Relaxed structures from a DFT study of these cases:
- Sb in place of one Ni atom 0.7 Å below the Si-terminated NiSi2(111) surface
- Sb in place of one Ni atom 3.8 Å below the Si-terminated NiSi2(111) surface

They can include metastable forms, forms that only their symmetry keeps from distorting, and reference structures, such as a clean host or a free molecule. Many lattices were held, and may come from another functional. Learned potentials proposed many of the starting structures, and made any amorphous part.

A slab (15 Ni, 1 Sb and 32 Si atoms), relaxed in rev-vdW-DF2 with the first 16 atoms held:
48
Lattice="7.6835 0 0 -3.8417 6.6541 0 0 0 24.5" pbc="T T F"
Si 0 2.218 5.5
Si 3.842 2.218 5.5
Si -1.921 5.545 5.5
Si 1.921 5.545 5.5
Ni 1.921 1.109 6.284
Ni 5.763 1.109 6.284
Ni 0 4.436 6.284
Ni 3.842 4.436 6.284
Si 0 0 7.068
Si 3.842 0 7.068
Si -1.921 3.327 7.068
Si 1.921 3.327 7.068
Si 1.921 1.109 8.637
Si 5.763 1.109 8.637
Si 0 4.436 8.637
Si 3.842 4.436 8.637
Ni 0 0 9.441
Ni 3.842 0.001 9.413
Ni 1.922 3.326 9.413
Ni 5.762 3.326 9.413
Si 0 2.227 10.227
Si 3.842 2.218 10.199
Si -1.913 5.541 10.227
Si 1.913 5.541 10.227
Si 0 0 11.812
Si 3.842 0 11.777
Si -1.921 3.327 11.777
Si 1.922 3.327 11.777
Ni 3.842 2.218 12.515
Ni 0 2.237 12.576
Ni -1.904 5.536 12.576
Ni 1.905 5.535 12.576
Si 1.927 1.112 13.339
Si 5.758 1.112 13.34
Si 3.842 4.43 13.34
Si 0 4.436 13.463
Si 3.843 2.217 14.947
Si 0.003 2.289 14.951
Si -1.859 5.507 14.951
Si 1.86 5.512 14.951
Ni 1.926 1.107 15.647
Ni 5.763 1.113 15.647
Ni 3.839 4.433 15.647
Si 0.001 -0.001 16.39
Si -1.823 3.384 16.362
Si 1.823 3.382 16.36
Si 0.003 6.54 16.36
Sb 0.001 4.435 18.049

A slab (15 Ni, 1 Sb and 32 Si atoms), relaxed in rev-vdW-DF2 with the first 16 atoms held:
48
Lattice="7.6835 0 0 -3.8417 6.6541 0 0 0 24.5" pbc="T T F"
Si 0 2.218 5.5
Si 3.842 2.218 5.5
Si -1.921 5.545 5.5
Si 1.921 5.545 5.5
Ni 1.921 1.109 6.284
Ni 5.763 1.109 6.284
Ni 0 4.436 6.284
Ni 3.842 4.436 6.284
Si 0 0 7.068
Si 3.842 0 7.068
Si -1.921 3.327 7.068
Si 1.921 3.327 7.068
Si 1.921 1.109 8.637
Si 5.763 1.109 8.637
Si 0 4.436 8.637
Si 3.842 4.436 8.637
Ni 3.862 0.011 9.437
Ni 7.661 0.013 9.433
Ni 5.763 3.304 9.436
Ni 1.922 3.326 9.468
Si -1.924 5.546 10.102
Si 0.022 2.228 10.304
Si 3.826 2.228 10.305
Si 1.923 5.522 10.304
Si 4.035 0.102 11.779
Si 7.514 0.1 11.775
Si 5.773 3.112 11.778
Si 1.931 3.323 11.843
Ni 0.023 2.218 12.75
Ni 3.843 2.22 12.749
Ni 1.934 5.529 12.75
Sb -1.903 5.538 12.919
Si 5.775 1.104 13.575
Si 1.935 1.401 13.771
Si 0.275 4.28 13.778
Si 3.599 4.283 13.77
Si 0.011 2.205 15.267
Si 3.871 2.206 15.263
Si 1.942 5.55 15.266
Si -1.896 5.537 15.716
Ni 5.782 1.103 15.885
Ni 1.943 1.137 16.078
Ni 0.057 4.409 16.087
Ni 3.833 4.411 16.077
Si 3.916 0.023 16.793
Si 7.652 0.024 16.792
Si 1.946 3.318 16.783
Si 5.785 3.259 16.793

A slab (15 Ni, 1 Sb and 32 Si atoms), relaxed in rev-vdW-DF2 with the first 16 atoms held:
48
Lattice="7.6835 0 0 -3.8417 6.6541 0 0 0 24.5" pbc="T T F"
Si 0 2.218 5.5
Si 3.842 2.218 5.5
Si -1.921 5.545 5.5
Si 1.921 5.545 5.5
Ni 1.921 1.109 6.284
Ni 5.763 1.109 6.284
Ni 0 4.436 6.284
Ni 3.842 4.436 6.284
Si 0 0 7.068
Si 3.842 0 7.068
Si -1.921 3.327 7.068
Si 1.921 3.327 7.068
Si 1.921 1.109 8.637
Si 5.763 1.109 8.637
Si 0 4.436 8.637
Si 3.842 4.436 8.637
Ni -1.923 3.337 9.417
Ni 1.92 3.328 9.413
Ni -3.83 6.65 9.406
Ni -0.008 6.648 9.411
Si -0.026 2.216 10.211
Si 3.852 2.193 10.216
Si 1.937 5.57 10.207
Si -1.921 5.545 10.36
Si 1.918 3.326 11.737
Si 0.15 0.08 11.781
Si 5.618 3.409 11.793
Si -0.004 6.492 11.784
Ni 2.156 5.592 12.542
Ni 3.744 1.997 12.561
Ni -0.147 2.394 12.552
Si 1.745 1.236 13.284
Si 3.798 4.221 13.266
Si 0.211 4.514 13.25
Si 5.754 1.119 13.41
Sb -1.916 5.525 14.558
Si -0.026 2.232 14.977
Si 3.815 2.19 14.985
Si 1.95 5.586 14.953
Ni 0.084 4.431 15.607
Ni 3.79 4.403 15.63
Ni 1.883 1.125 15.667
Ni 5.741 1.149 15.781
Si 1.919 3.317 16.462
Si 3.89 0.033 16.564
Si 7.574 0.026 16.566
Si -1.895 3.329 16.565
Si -1.972 5.658 17.555
